Relaxed structures: In0.375Ga0.625As0.8125Sb0.1875/AlAs on In0.49Ga0.51As(001)

Each layer is strained to the substrate's lattice, and an alloy is one quasirandom cell.

Bulk In0.375Ga0.625As0.8125Sb0.1875, strained in its (001) plane (13 As, 10 Ga, 6 In and 3 Sb atoms), relaxed in r2SCAN+rVV10:
32
Lattice="8.2929 0 0 0 8.2929 0 0 0 11.8685" pbc="T T T"
In 0 0.039 0.67
Ga 0.015 4.086 0.69
Ga 4.148 0.132 0.773
Ga 4.135 4.027 0.781
As 2.05 4.025 2.092
As 6.244 4.031 2.096
As 2.151 0.134 2.199
As 6.143 0.135 2.2
Ga 2.087 2.132 3.65
In 2.041 6.183 3.55
In 6.258 6.2 3.576
Ga 6.205 2.119 3.665
As 0.013 2.102 4.986
As 4.132 2.208 5.109
As 0.018 6.202 5.161
Sb 4.135 6.116 5.301
In 0.087 0.062 6.607
In 4.05 0.15 6.732
In 0.004 4.089 6.696
Ga 4.142 4.024 6.81
As 2.141 4.09 8.248
As 6.152 4.078 8.247
Sb 6.257 0.021 8.346
As 2.026 0.031 8.364
Ga 2.022 6.171 9.635
Ga 2.082 2.101 9.718
Ga 6.277 6.074 9.695
Ga 6.204 2.175 9.79
As 0.012 2.188 11.054
As 0.015 6.088 11.097
As 4.131 2.093 11.152
Sb 4.137 6.21 11.207

A superlattice of the two layers (24 Al, 44 As, 15 Ga, 9 In and 4 Sb atoms), relaxed in r2SCAN:
96
Lattice="8.2929 0 0 0 8.2929 0 0 0 34.1959" pbc="T T T"
Ga 4.147 0.05 0.741
Ga 4.156 4.109 0.704
Ga 8.285 4.085 0.682
In 0.001 0.059 0.751
As 2.067 4.037 2.042
As 6.228 4.047 2.085
As 2.181 0.121 2.21
As 6.115 0.124 2.212
Ga 2.115 2.145 3.623
In 2.044 6.167 3.551
In 6.257 6.197 3.592
Ga 6.177 2.126 3.65
As 0.015 2.108 4.95
As 4.13 2.217 5.119
As 0.023 6.203 5.163
Sb 4.131 6.114 5.312
In 0.081 0.074 6.599
In 4.047 0.154 6.738
In 0.004 4.083 6.689
Ga 4.141 4.027 6.822
As 2.139 4.088 8.25
As 6.152 4.075 8.25
As 2.02 0.033 8.367
Sb 6.256 0.02 8.357
Ga 2.023 6.168 9.641
Ga 2.084 2.102 9.724
Ga 6.274 6.065 9.709
Ga 6.201 2.18 9.802
As 0.015 2.199 11.055
As 0.018 6.072 11.103
As 4.127 2.096 11.176
Sb 4.133 6.201 11.23
In 8.29 0.036 12.508
Ga 0.026 4.078 12.587
Ga 4.147 0.13 12.665
Ga 4.124 4.022 12.697
As 2.039 4.017 14.036
As 6.255 4.017 13.992
As 2.12 0.131 14.057
As 6.171 0.13 14.056
In 6.286 6.203 15.442
Ga 6.239 2.09 15.548
In 2.007 6.215 15.457
Ga 2.056 2.079 15.564
As 4.151 2.088 16.958
As 8.29 2.071 16.978
Sb 4.151 6.208 17.141
As 8.288 6.223 17.115
Al 8.29 0.032 18.41
Al -0.001 4.116 18.406
Al 4.15 0.146 18.486
Al 4.148 4 18.514
As 2.054 0.045 19.818
As 6.24 0.045 19.825
As 2.048 4.107 19.828
As 6.246 4.107 19.83
Al 2.046 2.074 21.231
Al 6.248 2.074 21.234
Al 2.074 6.224 21.153
Al 6.22 6.223 21.156
As 0.001 6.222 22.535
As 4.146 6.222 22.532
As 0.001 2.074 22.615
As 4.146 2.076 22.564
Al 0.001 4.164 23.936
Al 4.147 4.154 23.921
Al 0.001 8.279 23.935
Al 4.147 8.29 23.92
As 2.077 4.154 25.298
As 6.217 4.154 25.298
As 2.076 8.289 25.293
As 6.219 8.289 25.294
Al 2.072 2.073 26.661
Al 6.222 2.073 26.662
Al 2.075 6.224 26.663
Al 6.22 6.225 26.664
As 0.001 2.074 28.042
As 4.147 2.068 28.03
As 0.002 6.224 28.03
As 4.147 6.23 28.019
Al 0.001 4.158 29.405
Al 4.147 4.158 29.371
Al 0.002 8.287 29.409
Al 4.146 8.286 29.404
As 6.2 4.166 30.749
As 2.095 4.166 30.752
As 2.077 8.279 30.783
As 6.218 8.278 30.776
Al 2.095 2.09 32.099
Al 6.2 2.087 32.091
Al 2.091 6.208 32.17
Al 6.204 6.21 32.164
As 8.29 2.154 33.381
As 4.152 2.07 33.483
As 8.291 6.14 33.505
As 4.151 6.232 33.576
